Relaxed point defects in MgGa2Te4 (R-3m)

Each is one defect in a periodic cell, named by the atoms that it adds and removes. Nearby atoms may have rearranged, and its site needn't be the most stable one. Unless it was free, the lattice is the bulk crystal's, which may come from another functional.

One Te vacancy (Ga14Mg7Te27, charge +2), relaxed in r2SCAN+rVV10:
48
Lattice="-10.5434 3.6523 0 -2.1087 10.957 0 -2.1087 -1.2174 -13.9501" pbc="T T T"
Mg -8.524 9.826 -13.679
Mg -12.491 2.495 -13.64
Mg -6.309 5.952 -13.633
Te -12.63 7.294 -12.466
Te -8.443 7.311 -12.477
Te -4.164 0.004 -12.419
Te -6.319 3.513 -12.354
Te -4.166 7.287 -12.378
Te -10.624 11.014 -12.353
Te -10.418 3.719 -12.295
Ga -12.578 7.28 -9.938
Ga -8.354 7.294 -9.93
Ga -6.336 10.955 -9.861
Ga -6.254 3.595 -9.829
Ga -10.379 3.681 -9.762
Ga -4.167 7.185 -9.825
Ga -10.503 10.938 -9.83
Te -4.122 2.41 -8.688
Te -6.321 6.035 -8.687
Te -10.481 6.131 -8.693
Te -12.595 9.671 -8.669
Te -8.399 9.678 -8.691
Te -4.172 9.709 -8.668
Te -8.343 2.379 -8.597
Ga -4.293 9.781 -5.654
Te -10.429 3.772 -5.375
Te -4.286 7.164 -5.355
Te -6.565 11.121 -5.443
Te -6.374 3.694 -5.175
Te -2.168 3.72 -5.216
Te -8.51 7.339 -5.234
Te -10.583 11 -5.227
Ga -8.485 9.746 -4.058
Ga -8.495 2.434 -4.016
Ga -4.254 2.488 -4.022
Ga -10.645 6.138 -4.046
Ga -6.451 6.122 -4.013
Ga -2.146 6.158 -4.028
Te -4.205 2.346 -1.493
Te -10.652 5.974 -1.518
Te -6.27 6.137 -1.487
Te -2.172 6.223 -1.499
Te -8.284 9.724 -1.539
Te -10.665 13.389 -1.481
Mg -2.118 3.727 -0.054
Mg -8.499 7.253 -0.074
Mg -6.35 3.64 -0.049
Mg -10.456 10.907 -0.041

One Te vacancy (Ga14Mg7Te27, charge -2), relaxed in r2SCAN+rVV10:
48
Lattice="-10.5434 3.6523 0 -2.1087 10.957 0 -2.1087 -1.2174 -13.9501" pbc="T T T"
Mg -2.153 -1.121 -13.884
Mg -6.235 6.082 -13.916
Mg -4.078 2.345 -13.806
Mg -8.259 9.737 -13.78
Te -10.446 3.764 -12.559
Te -6.251 3.623 -12.43
Te -8.379 7.277 -12.401
Te -4.14 7.334 -12.416
Te -12.609 7.4 -12.401
Te -10.476 10.971 -12.444
Te -4.099 -0.038 -12.042
Ga -4.617 9.857 -10.192
Ga -10.825 3.697 -9.994
Ga -6.366 3.552 -9.861
Ga -10.62 10.908 -9.873
Ga -12.882 7.371 -9.835
Ga -8.592 7.373 -9.842
Ga -4.551 7.408 -9.807
Te -8.649 2.444 -8.846
Te -10.713 6.1 -8.783
Te -12.854 9.866 -8.779
Te -4.306 2.42 -8.705
Te -6.558 5.988 -8.73
Te -8.594 9.719 -8.699
Te -10.63 3.696 -5.276
Te -2.194 3.713 -5.278
Te -8.497 7.34 -5.284
Te -4.272 7.376 -5.27
Te -10.615 11.003 -5.269
Te -6.378 10.997 -5.285
Te -6.359 3.671 -5.227
Ga -8.515 2.47 -4.061
Ga -10.645 6.144 -4.092
Ga -6.393 6.127 -4.078
Ga -8.511 9.768 -4.085
Ga -4.254 2.446 -4.02
Ga -2.187 6.135 -4.046
Ga -4.307 9.787 -4.044
Te -10.487 6.123 -1.572
Te -6.288 6.128 -1.558
Te -8.365 9.84 -1.561
Te -4.138 2.426 -1.473
Te -2.065 6.037 -1.525
Te -4.175 9.736 -1.52
Te -10.56 13.456 -1.542
Mg -6.27 3.674 -0.015
Mg -8.398 7.419 -0.033
Mg -10.493 11.011 -0.037

One Te vacancy (Ga14Mg7Te27, charge +1, atomic moments summing to 0.6 μB), relaxed in r2SCAN+rVV10:
48
Lattice="-10.5434 3.6523 0 -2.1087 10.957 0 -2.1087 -1.2174 -13.9501" pbc="T T T"
Mg -6.32 5.934 -13.651
Mg -8.549 9.837 -13.71
Mg -12.481 2.507 -13.634
Te -4.186 0.011 -12.451
Te -12.642 7.303 -12.457
Te -8.44 7.324 -12.473
Te -4.183 7.285 -12.389
Te -6.327 3.51 -12.342
Te -10.41 3.727 -12.286
Te -10.635 11.015 -12.345
Ga -12.591 7.284 -9.93
Ga -8.376 7.292 -9.921
Ga -6.338 10.952 -9.891
Ga -6.273 3.597 -9.815
Ga -10.428 3.664 -9.752
Ga -4.188 7.211 -9.831
Ga -10.528 10.94 -9.818
Te -4.135 2.404 -8.695
Te -6.332 6.039 -8.684
Te -10.498 6.123 -8.684
Te -12.624 9.676 -8.667
Te -8.406 9.686 -8.7
Te -4.212 9.713 -8.693
Te -8.368 2.384 -8.591
Ga -4.209 9.74 -5.594
Te -10.315 3.869 -5.362
Te -6.568 11.156 -5.443
Te -4.305 7.027 -5.332
Te -6.395 3.664 -5.17
Te -2.098 3.676 -5.204
Te -8.453 7.396 -5.214
Te -10.614 10.988 -5.211
Ga -4.238 2.479 -4.061
Ga -8.437 9.803 -4.079
Ga -8.486 2.431 -4.031
Ga -6.433 6.082 -4.015
Ga -2.154 6.096 -4.049
Ga -10.55 6.158 -4.027
Te -4.198 2.354 -1.516
Te -10.64 5.991 -1.496
Te -6.292 6.132 -1.477
Te -2.177 6.219 -1.509
Te -8.293 9.735 -1.542
Te -10.677 13.391 -1.485
Mg -6.351 3.631 -0.062
Mg -2.127 3.734 -0.061
Mg -8.499 7.267 -0.058
Mg -10.467 10.914 -0.052

One Mg vacancy (Ga14Mg6Te28, charge -2), relaxed in r2SCAN+rVV10:
48
Lattice="-10.5434 3.6523 0 -2.1087 10.957 0 -2.1087 -1.2174 -13.9501" pbc="T T T"
Mg -4.177 2.326 -13.947
Mg -8.526 2.462 -13.942
Mg -6.244 6.155 -13.945
Te -4.061 -0.102 -12.47
Te -6.3 3.641 -12.459
Te -4.204 7.484 -12.45
Te -10.668 3.586 -12.438
Te -8.448 7.255 -12.446
Te -12.66 7.362 -12.434
Te -10.483 10.944 -12.434
Ga -4.159 7.238 -9.963
Ga -6.286 10.927 -9.977
Ga -10.454 3.624 -9.949
Ga -6.263 3.61 -9.927
Ga -12.583 7.277 -9.909
Ga -8.384 7.257 -9.919
Ga -10.474 10.909 -9.907
Te -8.361 2.375 -8.706
Te -4.161 2.399 -8.723
Te -10.497 6.048 -8.702
Te -6.291 6.028 -8.716
Te -12.592 9.695 -8.702
Te -8.38 9.678 -8.713
Te -4.174 9.691 -8.745
Te -2.165 3.698 -5.253
Te -4.26 7.345 -5.252
Te -10.584 3.7 -5.209
Te -6.378 3.715 -5.24
Te -8.465 7.365 -5.236
Te -10.595 10.995 -5.232
Te -6.396 11.018 -5.248
Ga -8.472 2.465 -3.975
Ga -4.282 2.484 -4.048
Ga -6.373 6.136 -4.034
Ga -2.173 6.117 -4.047
Ga -10.6 6.153 -3.992
Ga -8.495 9.784 -4.025
Ga -4.305 9.768 -4.005
Te -4.273 2.449 -1.521
Te -10.554 5.912 -1.504
Te -2.097 6.033 -1.521
Te -6.309 6.139 -1.506
Te -8.457 9.753 -1.494
Te -4.089 9.809 -1.515
Te -10.697 13.497 -1.482
Mg -8.514 7.24 -0.009
Mg -6.23 10.932 -0.011
Mg -10.581 11.069 -0.007

One Mg vacancy (Ga14Mg6Te28, charge -1, atomic moments summing to 0.6 μB), relaxed in r2SCAN+rVV10:
48
Lattice="-10.5434 3.6523 0 -2.1087 10.957 0 -2.1087 -1.2174 -13.9501" pbc="T T T"
Mg -4.166 2.313 -13.94
Mg -8.516 2.513 -13.924
Te -6.296 3.632 -12.454
Te -10.503 10.964 -12.456
Te -4.117 -0.127 -12.445
Te -10.734 3.566 -12.439
Te -8.468 7.233 -12.432
Te -12.68 7.363 -12.444
Te -4.243 7.492 -12.441
Ga -10.461 3.63 -9.946
Ga -6.27 3.607 -9.918
Ga -4.174 7.246 -9.939
Ga -12.59 7.266 -9.911
Ga -8.389 7.257 -9.9
Ga -10.49 10.912 -9.919
Ga -6.278 10.915 -9.931
Te -8.379 2.377 -8.717
Te -4.17 2.393 -8.723
Te -10.507 6.05 -8.701
Te -6.296 6.026 -8.709
Te -12.607 9.692 -8.722
Te -8.4 9.686 -8.715
Te -4.172 9.691 -8.724
Te -4.251 7.343 -5.254
Te -10.586 3.702 -5.23
Te -6.357 3.706 -5.237
Te -2.15 3.702 -5.232
Te -8.461 7.368 -5.245
Te -10.586 11.002 -5.232
Te -6.378 11.017 -5.236
Ga -6.369 6.136 -4.055
Ga -8.48 2.479 -4.022
Ga -4.267 2.481 -4.034
Ga -10.583 6.147 -4.015
Ga -2.166 6.129 -4.044
Ga -8.487 9.788 -4.035
Ga -4.298 9.763 -4.007
Te -4.255 2.429 -1.496
Te -10.514 5.901 -1.512
Te -2.077 6.03 -1.511
Te -6.289 6.16 -1.523
Te -8.461 9.761 -1.5
Te -4.023 9.827 -1.514
Te -10.64 13.521 -1.508
Mg -8.502 7.238 -0.004
Mg -4.147 7.372 0
Mg -6.24 10.88 -0.03
Mg -10.591 11.08 -0.014

One Ga vacancy (Ga13Mg7Te28, charge -3), relaxed in r2SCAN+rVV10:
48
Lattice="-10.5434 3.6523 0 -2.1087 10.957 0 -2.1087 -1.2174 -13.9501" pbc="T T T"
Mg -8.423 2.441 -13.945
Te -4.201 0.001 -12.358
Te -10.573 3.61 -12.415
Te -6.299 3.726 -12.431
Te -12.619 7.311 -12.418
Te -8.397 7.293 -12.398
Te -4.179 7.312 -12.369
Te -10.439 10.917 -12.449
Ga -10.481 3.594 -9.891
Ga -6.268 3.615 -9.91
Ga -12.581 7.252 -9.89
Ga -8.375 7.253 -9.879
Ga -10.465 10.91 -9.924
Ga -4.148 7.247 -9.85
Ga -6.256 10.92 -9.835
Te -8.375 2.369 -8.691
Te -4.165 2.416 -8.665
Te -10.498 6.017 -8.672
Te -6.282 6.022 -8.657
Te -12.563 9.674 -8.68
Te -8.393 9.679 -8.668
Te -4.156 9.676 -8.64
Te -6.513 11.084 -5.321
Te -2.137 3.646 -5.158
Te -10.579 3.712 -5.209
Te -6.409 3.707 -5.167
Te -4.288 7.296 -5.229
Te -8.482 7.407 -5.171
Te -10.679 10.994 -5.167
Ga -4.314 2.404 -4.086
Ga -8.574 2.517 -4.071
Ga -10.564 6.038 -4.06
Ga -2.297 6.12 -4.066
Ga -6.33 6.163 -4.08
Ga -8.468 9.878 -4.086
Te -4.209 9.747 -1.729
Te -4.237 2.43 -1.522
Te -10.527 6.1 -1.497
Te -6.316 6.087 -1.514
Te -2.116 6.056 -1.506
Te -8.451 9.768 -1.526
Te -10.546 13.419 -1.508
Mg -4.187 7.493 -0.154
Mg -6.159 10.863 -0.156
Mg -2.266 10.877 -0.134
Mg -2.117 3.627 -0.001
Mg -8.396 7.307 -0.016
Mg -10.539 10.988 -0.022

One Ga vacancy (Ga13Mg7Te28, charge -1), relaxed in r2SCAN+rVV10:
48
Lattice="-10.5434 3.6523 0 -2.1087 10.957 0 -2.1087 -1.2174 -13.9501" pbc="T T T"
Mg -8.422 2.421 -13.922
Mg -4.265 2.471 -13.949
Te -4.273 0.014 -12.367
Te -10.63 3.577 -12.419
Te -6.379 3.722 -12.415
Te -12.681 7.291 -12.426
Te -8.519 7.252 -12.363
Te -4.249 7.286 -12.378
Te -10.512 10.897 -12.425
Ga -10.515 3.586 -9.878
Ga -6.299 3.598 -9.878
Ga -12.627 7.249 -9.881
Ga -10.506 10.905 -9.885
Ga -8.4 7.246 -9.821
Ga -4.193 7.245 -9.837
Ga -6.29 10.902 -9.825
Te -8.413 2.369 -8.685
Te -4.2 2.391 -8.669
Te -10.543 6.015 -8.679
Te -12.617 9.676 -8.683
Te -8.425 9.677 -8.656
Te -6.311 6.011 -8.643
Te -4.193 9.674 -8.649
Te -6.392 11.041 -5.305
Te -10.532 3.718 -5.235
Te -6.33 3.7 -5.178
Te -2.091 3.68 -5.183
Te -8.413 7.401 -5.19
Te -4.237 7.366 -5.21
Te -10.595 11.008 -5.186
Ga -4.24 2.391 -4.126
Ga -8.515 2.534 -4.111
Ga -10.511 6.059 -4.115
Ga -6.266 6.165 -4.109
Ga -2.231 6.155 -4.115
Ga -8.392 9.874 -4.113
Te -4.142 9.794 -1.779
Te -4.151 2.372 -1.539
Te -10.525 6.131 -1.535
Te -6.256 6.077 -1.527
Te -2.102 6.152 -1.533
Te -8.381 9.752 -1.533
Te -10.5 13.427 -1.53
Mg -4.266 7.529 -0.089
Mg -2.258 10.908 -0.071
Mg -8.433 7.258 -0.032
Mg -6.185 10.818 -0.048
Mg -10.537 10.982 -0.013

One Ga vacancy (Ga13Mg7Te28, charge -2, atomic moments summing to 0.6 μB), relaxed in r2SCAN+rVV10:
48
Lattice="-10.5434 3.6523 0 -2.1087 10.957 0 -2.1087 -1.2174 -13.9501" pbc="T T T"
Mg -8.421 2.417 -13.927
Te -4.242 0.021 -12.367
Te -10.597 3.584 -12.415
Te -6.348 3.726 -12.421
Te -12.656 7.297 -12.431
Te -8.482 7.263 -12.372
Te -4.223 7.299 -12.383
Te -10.478 10.903 -12.433
Ga -10.506 3.591 -9.884
Ga -6.288 3.601 -9.894
Ga -12.616 7.25 -9.897
Ga -4.184 7.251 -9.853
Ga -10.498 10.908 -9.904
Ga -8.392 7.249 -9.847
Ga -6.277 10.908 -9.836
Te -8.401 2.37 -8.689
Te -4.186 2.397 -8.671
Te -10.531 6.022 -8.681
Te -6.301 6.015 -8.653
Te -12.606 9.675 -8.691
Te -8.414 9.68 -8.666
Te -4.181 9.676 -8.645
Te -6.425 11.06 -5.306
Te -10.528 3.722 -5.237
Te -6.348 3.704 -5.17
Te -2.1 3.663 -5.175
Te -4.248 7.333 -5.224
Te -8.427 7.405 -5.176
Te -10.616 11.002 -5.166
Ga -4.258 2.397 -4.103
Ga -8.526 2.53 -4.092
Ga -10.523 6.051 -4.093
Ga -2.251 6.138 -4.098
Ga -6.279 6.163 -4.091
Ga -8.403 9.876 -4.094
Te -4.174 9.778 -1.764
Te -4.19 2.377 -1.526
Te -10.549 6.125 -1.523
Te -6.286 6.071 -1.517
Te -2.124 6.137 -1.523
Te -8.41 9.745 -1.524
Te -10.537 13.425 -1.519
Mg -4.252 7.516 -0.1
Mg -6.179 10.826 -0.067
Mg -2.26 10.909 -0.088
Mg -2.153 3.682 -0.008
Mg -8.429 7.259 -0.03
Mg -10.533 10.984 -0.017

One interstitial Te atom (Ga14Mg7Te29, charge -2), relaxed in r2SCAN+rVV10:
50
Lattice="-10.5434 3.6523 0 -2.1087 10.957 0 -2.1087 -1.2174 -13.9501" pbc="T T T"
Mg -8.399 2.374 -13.91
Mg -12.58 9.728 -13.871
Mg -8.408 9.697 -13.94
Mg -4.235 9.669 -13.945
Te -4.14 -0.002 -12.469
Te -6.248 3.573 -12.491
Te -10.486 3.67 -12.491
Te -8.378 7.223 -12.5
Te -12.57 7.264 -12.45
Te -4.186 7.261 -12.431
Te -10.472 10.899 -12.332
Ga -3.615 -0.065 -9.983
Ga -6.173 3.204 -9.987
Ga -10.239 3.95 -9.98
Ga -8.188 6.91 -9.981
Ga -12.652 7.35 -9.905
Ga -4.596 7.421 -9.862
Ga -10.866 10.97 -9.792
Te -8.425 2.457 -8.805
Te -6.836 8.817 -8.811
Te -12.973 9.727 -8.771
Te -4.054 2.216 -8.738
Te -6.371 5.434 -8.709
Te -10.439 6.296 -8.733
Te -3.64 9.932 -8.721
Te -9.109 10.307 -7.974
Te -6.351 3.648 -5.258
Te -10.544 3.743 -5.279
Te -2.171 3.69 -5.269
Te -8.471 7.351 -5.321
Te -4.268 7.364 -5.328
Te -6.358 11 -5.305
Te -10.702 11.091 -5.202
Ga -4.267 2.428 -4.065
Ga -6.367 6.115 -4.138
Ga -2.216 6.114 -4.056
Ga -10.58 6.153 -4.104
Ga -8.51 9.796 -4.131
Ga -4.25 9.786 -4.132
Ga -8.491 2.528 -3.992
Te -10.53 6.05 -1.58
Te -6.283 6.029 -1.612
Te -8.441 9.735 -1.579
Te -4.234 9.724 -1.602
Te -4.196 2.396 -1.531
Te -2.086 6.102 -1.526
Te -10.541 13.383 -1.46
Mg -8.38 7.259 -0.102
Mg -2.041 3.651 -0.048
Mg -4.168 7.301 -0.042

One interstitial Te atom (Ga14Mg7Te29, charge -1, atomic moments summing to 0.5 μB), loosely relaxed in r2SCAN+rVV10:
50
Lattice="-10.5434 3.6523 0 -2.1087 10.957 0 -2.1087 -1.2174 -13.9501" pbc="T T T"
Mg -8.38 2.391 -13.923
Mg -12.589 9.746 -13.883
Te -4.141 -0.003 -12.493
Te -6.235 3.582 -12.489
Te -10.477 3.657 -12.484
Te -8.384 7.224 -12.516
Te -12.575 7.277 -12.467
Te -4.195 7.29 -12.431
Te -10.451 10.906 -12.34
Ga -3.666 -0.089 -10.014
Ga -6.135 3.266 -9.986
Ga -10.291 3.854 -9.97
Ga -8.214 6.916 -10.014
Ga -12.608 7.295 -9.93
Ga -4.376 7.275 -9.875
Ga -10.782 11.014 -9.813
Te -8.383 2.507 -8.779
Te -6.262 5.564 -8.759
Te -7.047 8.91 -8.778
Te -12.847 9.675 -8.752
Te -3.726 9.769 -8.755
Te -4.029 2.201 -8.734
Te -10.433 6.212 -8.732
Te -9.174 10.3 -7.851
Te -10.577 3.744 -5.287
Te -6.382 3.664 -5.274
Te -2.192 3.718 -5.279
Te -8.482 7.367 -5.299
Te -4.288 7.359 -5.324
Te -6.373 11.004 -5.285
Te -10.719 11.1 -5.105
Ga -4.283 2.45 -4.077
Ga -6.389 6.116 -4.128
Ga -10.609 6.165 -4.124
Ga -8.509 9.801 -4.086
Ga -4.268 9.784 -4.125
Ga -8.515 2.57 -3.99
Ga -2.266 6.118 -4.042
Te -6.286 6.038 -1.605
Te -10.532 6.061 -1.6
Te -4.206 9.715 -1.599
Te -4.198 2.397 -1.544
Te -2.083 6.09 -1.524
Te -8.436 9.733 -1.547
Te -10.525 13.401 -1.465
Mg -2.042 3.643 -0.065
Mg -8.39 7.247 -0.102
Mg -4.17 7.288 -0.046
Mg -6.282 10.909 -0.035
Mg -12.647 14.579 -0.019

One interstitial Mg atom (Ga14Mg8Te28, charge +2), relaxed in r2SCAN+rVV10:
50
Lattice="-10.5434 3.6523 0 -2.1087 10.957 0 -2.1087 -1.2174 -13.9501" pbc="T T T"
Mg -4.244 2.52 -13.948
Mg -6.393 6.036 -13.946
Te -4.29 0.049 -12.376
Te -10.381 3.724 -12.362
Te -4.196 7.146 -12.358
Te -12.62 7.265 -12.401
Te -8.401 7.335 -12.394
Te -10.552 10.97 -12.391
Te -6.307 3.654 -12.35
Mg -4.159 9.719 -11.585
Ga -12.571 7.238 -9.873
Ga -8.373 7.269 -9.866
Ga -10.5 10.907 -9.863
Ga -6.258 3.608 -9.82
Ga -10.314 3.694 -9.786
Ga -4.166 7.074 -9.785
Ga -6.429 11.002 -9.794
Te -4.165 9.68 -8.738
Te -8.345 2.353 -8.612
Te -4.151 2.424 -8.619
Te -6.328 6.021 -8.612
Te -10.479 6.074 -8.619
Te -12.572 9.642 -8.632
Te -8.43 9.673 -8.632
Te -8.479 7.351 -5.264
Te -10.619 10.991 -5.252
Te -6.396 11.018 -5.274
Te -10.607 3.699 -5.203
Te -6.37 3.701 -5.239
Te -2.189 3.724 -5.24
Te -4.289 7.342 -5.244
Ga -8.479 2.457 -4.09
Ga -4.281 2.472 -4.051
Ga -6.408 6.121 -4.052
Ga -10.62 6.168 -4.111
Ga -8.506 9.78 -4.096
Ga -4.328 9.772 -4.102
Ga -2.192 6.144 -4.039
Te -10.563 6.276 -1.567
Te -8.446 9.747 -1.566
Te -4.38 9.666 -1.557
Te -4.179 2.423 -1.516
Te -6.373 6.046 -1.516
Te -2.142 6.151 -1.505
Te -10.439 13.334 -1.545
Mg -10.582 3.685 -0.845
Mg -6.236 3.629 -0.006
Mg -8.391 7.376 -0.018
Mg -10.493 10.897 -0.007
Mg -6.403 10.96 -0.004

One interstitial Ga atom (Ga15Mg7Te28, charge +3), relaxed in r2SCAN+rVV10:
50
Lattice="-10.5434 3.6523 0 -2.1087 10.957 0 -2.1087 -1.2174 -13.9501" pbc="T T T"
Mg -8.325 2.448 -13.938
Mg -4.288 2.509 -13.926
Mg -6.392 6.03 -13.94
Mg -12.571 9.694 -13.935
Mg -8.541 9.683 -13.935
Te -12.663 7.291 -12.369
Te -8.424 7.268 -12.352
Te -10.5 10.995 -12.351
Te -4.268 -0.008 -12.347
Te -10.404 3.713 -12.311
Te -6.298 3.68 -12.285
Te -4.184 7.17 -12.308
Ga -4.152 9.71 -11.874
Ga -12.56 7.233 -9.84
Ga -8.365 7.266 -9.817
Ga -10.487 10.905 -9.816
Ga -6.453 11.02 -9.771
Ga -6.253 3.606 -9.748
Ga -10.262 3.706 -9.728
Ga -4.151 7.032 -9.725
Te -4.15 9.686 -8.97
Te -4.135 2.421 -8.583
Te -6.324 6.021 -8.556
Te -10.473 6.077 -8.573
Te -12.549 9.63 -8.591
Te -8.417 9.671 -8.595
Te -8.33 2.339 -8.546
Te -8.456 7.358 -5.266
Te -6.411 11.04 -5.285
Te -6.35 3.707 -5.219
Te -2.209 3.752 -5.226
Te -4.299 7.328 -5.243
Te -10.63 10.983 -5.242
Te -10.608 3.702 -5.044
Ga -10.619 6.293 -4.094
Ga -4.441 9.716 -4.087
Ga -8.505 9.787 -4.104
Ga -8.369 2.4 -4.049
Ga -4.272 2.476 -4.018
Ga -6.41 6.119 -4.023
Ga -2.206 6.16 -4.005
Mg -10.588 3.69 -1.934
Te -8.463 9.743 -1.572
Te -4.201 2.391 -1.479
Te -6.392 6.074 -1.485
Te -2.14 6.15 -1.469
Te -10.59 6.317 -1.535
Te -4.411 9.646 -1.527
Te -10.414 13.339 -1.486
Mg -8.437 7.39 -0.002

One interstitial Ga atom (Ga15Mg7Te28, charge +1), relaxed in r2SCAN+rVV10:
50
Lattice="-10.5434 3.6523 0 -2.1087 10.957 0 -2.1087 -1.2174 -13.9501" pbc="T T T"
Mg -8.433 2.438 -13.923
Te -4.169 0.069 -12.361
Te -6.292 3.617 -12.409
Te -10.526 3.671 -12.423
Te -4.135 7.222 -12.385
Te -12.634 7.33 -12.448
Te -8.485 7.275 -12.379
Te -10.546 10.957 -12.407
Ga -6.28 8.511 -11.266
Ga -10.506 3.568 -9.887
Ga -6.293 3.643 -9.872
Ga -12.594 7.276 -9.913
Ga -10.447 10.926 -9.869
Ga -4.16 0.127 -9.756
Ga -8.51 7.208 -9.781
Ga -4.077 7.179 -9.789
Te -8.392 2.394 -8.696
Te -10.615 5.947 -8.662
Te -6.318 6.053 -8.691
Te -8.36 9.704 -8.701
Te -4.172 9.668 -8.712
Te -4.169 2.56 -8.628
Te -12.495 9.634 -8.642
Te -6.377 3.699 -5.26
Te -8.491 7.341 -5.284
Te -10.589 11.013 -5.274
Te -6.357 11.006 -5.253
Te -10.609 3.68 -5.229
Te -2.171 3.698 -5.247
Te -4.285 7.365 -5.247
Ga -8.493 2.473 -4.077
Ga -4.29 2.471 -4.067
Ga -10.608 6.126 -4.104
Ga -6.397 6.124 -4.08
Ga -2.175 6.138 -4.11
Ga -8.495 9.775 -4.123
Ga -4.292 9.774 -4.005
Te -10.618 6.061 -1.57
Te -2.101 6.167 -1.579
Te -8.384 9.688 -1.591
Te -4.231 2.476 -1.529
Te -6.371 6.062 -1.543
Te -10.518 13.388 -1.545
Te -4.237 9.74 -1.44
Mg -2.102 3.764 -0.131
Mg -8.528 7.25 -0.125
Mg -10.428 10.923 -0.149
Mg -10.477 3.648 -0.044
Mg -4.251 7.228 -0.045
Mg -6.366 11.016 -0.034

One interstitial Ga atom (Ga15Mg7Te28, charge +2, atomic moments summing to 0.5 μB), relaxed in r2SCAN+rVV10:
50
Lattice="-10.5434 3.6523 0 -2.1087 10.957 0 -2.1087 -1.2174 -13.9501" pbc="T T T"
Mg -8.342 2.438 -13.933
Mg -4.278 2.503 -13.911
Mg -6.395 6.031 -13.93
Mg -10.542 6.168 -13.942
Mg -12.58 9.695 -13.932
Mg -8.525 9.694 -13.92
Te -12.656 7.294 -12.362
Te -8.426 7.281 -12.352
Te -10.51 10.986 -12.353
Te -4.251 -0.003 -12.327
Te -10.407 3.716 -12.314
Te -6.308 3.666 -12.293
Te -4.191 7.168 -12.322
Ga -4.145 9.701 -11.837
Ga -12.559 7.24 -9.822
Ga -8.365 7.28 -9.807
Ga -10.519 10.916 -9.809
Ga -6.279 3.597 -9.749
Ga -10.273 3.712 -9.71
Ga -4.167 7.027 -9.713
Ga -6.446 11.021 -9.732
Te -4.144 9.677 -8.96
Te -4.147 2.443 -8.585
Te -6.35 5.984 -8.554
Te -10.458 6.099 -8.571
Te -12.537 9.618 -8.574
Te -8.437 9.683 -8.596
Te -8.317 2.328 -8.526
Te -4.291 7.332 -5.26
Te -8.445 7.362 -5.275
Te -10.633 10.97 -5.266
Te -6.417 11.045 -5.294
Te -6.34 3.714 -5.241
Te -2.218 3.755 -5.244
Te -10.613 3.714 -5.055
Ga -8.359 2.394 -4.085
Ga -10.613 6.303 -4.106
Ga -4.438 9.717 -4.096
Ga -8.503 9.785 -4.111
Ga -4.268 2.475 -4.019
Ga -6.393 6.117 -4.034
Ga -2.2 6.155 -4.015
Mg -10.577 3.689 -1.943
Te -8.456 9.747 -1.57
Te -4.2 2.396 -1.474
Te -6.388 6.068 -1.491
Te -2.146 6.144 -1.474
Te -10.586 6.316 -1.539
Te -4.403 9.65 -1.53
Te -10.411 13.326 -1.518

Te in place of one Ga atom (Ga13Mg7Te29, charge +1), relaxed in r2SCAN+rVV10:
49
Lattice="-10.5434 3.6523 0 -2.1087 10.957 0 -2.1087 -1.2174 -13.9501" pbc="T T T"
Mg -12.525 2.498 -13.81
Mg -6.336 5.949 -13.789
Mg -8.524 9.792 -13.813
Te -12.665 7.313 -12.473
Te -4.2 -0.018 -12.431
Te -6.332 3.542 -12.375
Te -10.47 3.709 -12.365
Te -8.447 7.304 -12.44
Te -4.214 7.288 -12.419
Te -10.618 10.975 -12.375
Ga -12.597 7.275 -9.934
Ga -8.385 7.261 -9.897
Ga -4.168 7.256 -9.87
Ga -6.268 10.888 -9.881
Ga -10.48 3.607 -9.833
Ga -6.272 3.589 -9.84
Ga -10.501 10.925 -9.845
Te -4.145 2.373 -8.721
Te -6.301 6.035 -8.705
Te -10.513 6.063 -8.714
Te -12.619 9.677 -8.695
Te -8.395 9.674 -8.703
Te -4.175 9.677 -8.675
Te -8.388 2.384 -8.644
Te -6.716 11.233 -5.496
Te -10.255 3.92 -5.373
Te -4.36 6.984 -5.383
Te -8.446 7.466 -5.256
Te -2.107 3.633 -5.238
Te -6.368 3.689 -5.243
Te -10.703 10.993 -5.245
Ga -8.417 2.446 -4.076
Ga -4.266 2.469 -4.081
Ga -2.218 6.04 -4.082
Ga -10.504 6.232 -4.055
Te -4.111 9.739 -4.118
Ga -8.525 9.889 -4.098
Ga -6.478 6.079 -4.044
Te -8.377 9.765 -1.56
Te -4.206 2.387 -1.532
Te -10.57 6.082 -1.529
Te -6.314 6.085 -1.511
Te -2.139 6.128 -1.54
Te -4.119 9.691 -1.462
Te -10.563 13.397 -1.538
Mg -8.46 7.308 -0.059
Mg -10.518 10.951 -0.054
Mg -6.343 3.629 -0.01
Mg -2.128 3.672 -0.035

Mg in place of one Te atom (Ga14Mg8Te27, charge +2), relaxed in r2SCAN+rVV10:
49
Lattice="-10.5434 3.6523 0 -2.1087 10.957 0 -2.1087 -1.2174 -13.9501" pbc="T T T"
Mg -10.51 6.107 -13.945
Mg -6.347 5.921 -13.765
Mg -8.791 9.823 -13.59
Mg -12.313 2.461 -13.55
Te -4.196 -0.051 -12.633
Te -4.21 7.225 -12.474
Te -12.623 7.287 -12.488
Te -6.307 3.5 -12.401
Te -8.391 7.334 -12.437
Te -10.359 3.821 -12.277
Te -10.781 11.089 -12.299
Ga -6.269 10.841 -10.004
Ga -6.265 3.559 -9.865
Ga -12.578 7.247 -9.949
Ga -8.365 7.23 -9.878
Ga -4.156 7.214 -9.923
Ga -10.52 10.923 -9.779
Ga -10.463 3.616 -9.745
Te -4.133 2.296 -8.805
Te -8.361 9.677 -8.754
Te -4.206 9.651 -8.765
Te -6.264 6 -8.724
Te -10.509 6.082 -8.68
Te -12.643 9.645 -8.695
Te -8.364 2.386 -8.601
Te -6.359 10.994 -5.366
Te -10.594 3.677 -5.312
Te -6.394 3.736 -5.261
Te -2.166 3.725 -5.295
Te -8.44 7.391 -5.286
Te -4.277 7.45 -5.195
Te -10.59 11.028 -5.244
Ga -4.305 2.437 -4.233
Ga -10.565 6.119 -4.244
Ga -8.525 2.522 -4.095
Ga -6.369 6.154 -4.082
Ga -2.189 6.153 -4.113
Ga -8.447 9.84 -4.141
Ga -4.311 9.791 -3.797
Mg -2.112 0.531 -1.803
Te -10.575 6.018 -1.65
Te -4.23 2.348 -1.639
Te -2.176 6.181 -1.571
Te -8.319 9.702 -1.582
Te -6.306 6.097 -1.528
Te -10.633 13.38 -1.528
Mg -2.098 3.747 -0.095
Mg -10.499 10.886 -0.108
Mg -6.384 3.669 -0.001
